Relaxed surfaces of La2Ni2In (Cmmm)

Miller indices refer to the conventional cell with roughly a = 4.3 Å, b = 14.6 Å, c = 3.7 Å. A slab's termination, or an adsorbate's site, needn't be the most stable one. Unless it was free, the lattice is the bulk crystal's, which may come from another functional.

A (111) slab (6 In, 12 La and 12 Ni atoms), relaxed in r2SCAN:
30
Lattice="5.596 0 0 -1.4354 7.5175 0 0 0 30.4809" pbc="T T F"
La 4.133 4.87 8.083
Ni 1.368 4.234 8.185
In 1.383 6.978 8.459
La 0.033 1.474 8.758
Ni 2.78 2.309 8.904
Ni 4.313 3.575 10.486
La 1.504 4.445 10.8
In 4.325 6.477 11.027
La 2.953 0.967 11.521
Ni 0.134 1.823 11.613
Ni 1.543 3.01 13.332
La 4.351 3.976 13.456
In 1.531 5.959 13.929
La 0.191 0.432 14.214
Ni 2.998 1.36 14.43
Ni 4.471 2.515 16.051
La 1.682 3.443 16.267
In 4.502 5.433 16.552
La 1.682 7.416 17.025
Ni 0.329 0.865 17.149
Ni 1.738 2.052 18.867
La 4.516 2.908 18.96
In 1.708 4.916 19.454
La -1.067 6.948 19.681
Ni 3.155 0.3 19.995
Ni 4.688 1.566 21.577
La 1.839 2.401 21.723
In 4.65 4.415 22.022
Ni -0.931 7.159 22.296
La 1.9 6.523 22.398

A (221) slab (9 In, 18 La and 18 Ni atoms), relaxed in r2SCAN:
45
Lattice="7.6533 0 0 1.0496 8.7157 0 0 0 30.8928" pbc="T T F"
La 1.871 0.302 8.301
La 5.088 4.101 8.46
In 7.736 7.122 8.726
Ni 2.873 6.712 9.182
Ni 5.369 6.22 9.431
Ni 4.022 2.109 9.619
La 1.474 4.174 9.84
In 6.763 1.597 9.886
Ni 1.871 1.504 10.759
La 5.274 8.342 10.936
Ni 3.776 5.567 11.145
La 1.549 7.685 11.714
In 6.6 5.323 11.798
La 4.169 2.966 12.331
Ni 1.791 4.905 12.519
Ni 2.653 0.526 13.086
La 0.397 2.455 13.271
In 5.565 0.091 13.913
La 4.088 6.368 14.048
Ni 1.775 8.475 14.468
Ni 2.694 3.886 14.732
La 8.045 5.889 14.976
In 5.554 3.565 15.446
La 3.063 1.242 15.917
Ni 0.761 3.244 16.161
Ni 2.729 7.371 16.425
La 7.02 0.762 16.844
In 5.543 7.039 16.98
La 3.058 4.675 17.622
Ni 0.802 6.605 17.806
Ni 1.664 2.225 18.374
La 6.939 4.164 18.562
In 4.509 1.808 19.095
La 2.956 8.161 19.179
Ni 7.333 1.563 19.747
La 6.884 7.505 19.957
Ni 1.584 5.626 20.134
In 4.345 5.534 21.007
La 1.981 2.957 21.053
Ni 7.086 5.021 21.274
Ni 5.739 0.91 21.462
Ni 0.582 0.418 21.711
In 3.373 0.008 22.167
La 6.02 3.029 22.433
La 1.584 6.828 22.591
